Relaxed point defects in Ga4Sb3As (I-42m)

Each is one defect in a periodic cell, named by the atoms that it adds and removes. Nearby atoms may have rearranged, and its site needn't be the most stable one. Unless it was free, the lattice is the bulk crystal's, which may come from another functional.

Ga in place of one Sb atom (As16Ga65Sb47, charge -2), relaxed in r2SCAN:
128
Lattice="0 -12.0354 -12.0177 -12.0354 0 -12.0177 12.0354 0 -12.0177" pbc="T T T"
Ga 1.431 -10.604 -31.525
Sb 3.002 -9.033 -30.049
Ga -1.426 -10.612 -28.606
Ga 4.592 -10.604 -28.599
Ga 1.429 -7.443 -28.6
Sb -0.004 -9.026 -27.046
Sb 6.021 -9.034 -27.036
Sb 2.998 -6.014 -27.036
Ga -4.45 -10.461 -25.479
Ga 1.578 -10.457 -25.488
Ga 7.631 -10.456 -25.494
Ga -1.58 -7.592 -25.479
Ga 4.44 -7.593 -25.488
Ga 1.574 -4.405 -25.495
As 9.051 -9.05 -24.022
As -3.014 -9.028 -24.036
As 3.007 -9.026 -24.04
Sb -0.006 -6.004 -24.036
Sb 6.015 -6.017 -24.027
As 2.978 -2.985 -24.021
Ga 10.581 -10.58 -22.729
Ga 1.447 -1.456 -22.728
Ga -7.634 -10.451 -22.574
Ga -1.587 -10.453 -22.579
Ga 4.444 -10.456 -22.592
Ga -4.443 -7.601 -22.578
Ga 1.577 -7.593 -22.592
Ga 7.614 -7.615 -22.61
Ga -1.592 -4.408 -22.575
Ga 4.416 -4.42 -22.611
Sb 9.055 -12.004 -21.063
Sb 12.003 -9.056 -21.06
Sb 0.027 -2.984 -21.062
Sb 2.977 -0.033 -21.062
Sb 3.01 -12.03 -21.03
Sb -6.024 -9.035 -21.03
Sb -0.001 -9.025 -21.029
Sb 6.025 -9.027 -21.035
Sb -3.009 -6.017 -21.034
Sb 3.005 -6.01 -21.038
Sb 9.025 -6.027 -21.036
Sb 6.006 -3.01 -21.034
Ga -4.591 -10.603 -19.466
Ga 1.426 -10.607 -19.463
Ga 7.46 -10.632 -19.492
Ga 4.583 -7.45 -19.482
Ga 10.628 -7.462 -19.491
Ga -7.451 -7.447 -19.473
Ga -1.439 -7.448 -19.468
Ga -4.59 -4.587 -19.473
Ga 1.401 -4.577 -19.492
Ga 7.448 -4.586 -19.48
Ga -1.434 -1.433 -19.508
Ga 4.57 -1.407 -19.491
As 6.016 -12.033 -18.031
Sb -3.004 -9.035 -18.013
Sb 3.009 -9.025 -18.017
Sb 9.024 -9.028 -18.04
As -6.02 -6.018 -18.026
As -0.002 -6.019 -18.032
As 6.015 -6.019 -18.03
As 12.03 -6.019 -18.031
Sb -3.006 -3.003 -18.032
Sb 3.005 -3.012 -18.04
Sb 9.021 -3.011 -18.015
As -0.002 -0.001 -18.046
As 6.013 -0.003 -18.032
Ga 4.577 -10.636 -16.562
Ga 1.399 -7.455 -16.564
Ga -4.593 -7.446 -16.573
Ga 7.445 -7.45 -16.576
Ga -7.449 -4.592 -16.573
Ga -1.433 -4.594 -16.583
Ga 4.585 -4.588 -16.575
Ga 10.631 -4.581 -16.563
Ga -4.598 -1.432 -16.582
Ga 1.422 -1.426 -16.589
Ga 7.451 -1.4 -16.562
Ga -1.428 -10.611 -16.543
Sb 2.971 -11.996 -14.997
Sb 0.037 -9.059 -15.001
Sb 6.009 -9.029 -15.025
Sb -3.004 -6.023 -15.019
Sb 3.006 -6.025 -15.024
Sb 9.024 -6.014 -15.025
Sb -6.027 -3.002 -15.02
Sb 0.001 -3.012 -15.028
Sb 6.021 -3.008 -15.025
Sb 11.991 -2.977 -14.998
Sb -3.014 0.001 -15.028
Sb 3.009 -0.004 -15.028
Sb 9.057 -0.041 -14.997
Ga -1.579 -7.631 -13.478
Ga -4.446 -4.443 -13.472
Ga 1.576 -4.445 -13.461
Ga -7.637 -1.58 -13.477
Ga -1.583 -1.581 -13.47
Ga 4.444 -1.577 -13.461
Ga 4.423 -7.611 -13.449
Ga 7.601 -4.432 -13.449
Ga 1.453 -10.578 -13.313
Ga 10.57 -1.462 -13.312
As 2.991 -9.043 -12.036
Sb 0.002 -6.034 -12.018
Sb 6.011 -6.021 -12.019
As -3.012 -3.011 -12.022
As 3.008 -3.009 -12.017
As 9.035 -2.999 -12.037
Sb -6.038 -0.001 -12.017
Sb -0.003 -0.001 -12.015
Sb 6.033 -0.002 -12.018
Ga 12.03 -0.003 -12.022
Ga 1.585 -7.631 -10.555
Ga -1.582 -4.445 -10.574
Ga 4.436 -4.438 -10.558
Ga -4.448 -1.582 -10.573
Ga 1.582 -1.583 -10.56
Ga 7.629 -1.586 -10.556
Sb 3 -6.018 -9.014
Sb -0.006 -3.013 -9.011
Sb 6.017 -3.001 -9.013
Sb -3.015 -0.005 -9.012
Ga 1.431 -4.588 -7.447
Ga -1.431 -1.43 -7.446
Ga 4.585 -1.433 -7.448
Sb 2.999 -3.001 -5.995
As -0.003 -0.001 -6
Ga 1.421 -1.426 -4.523
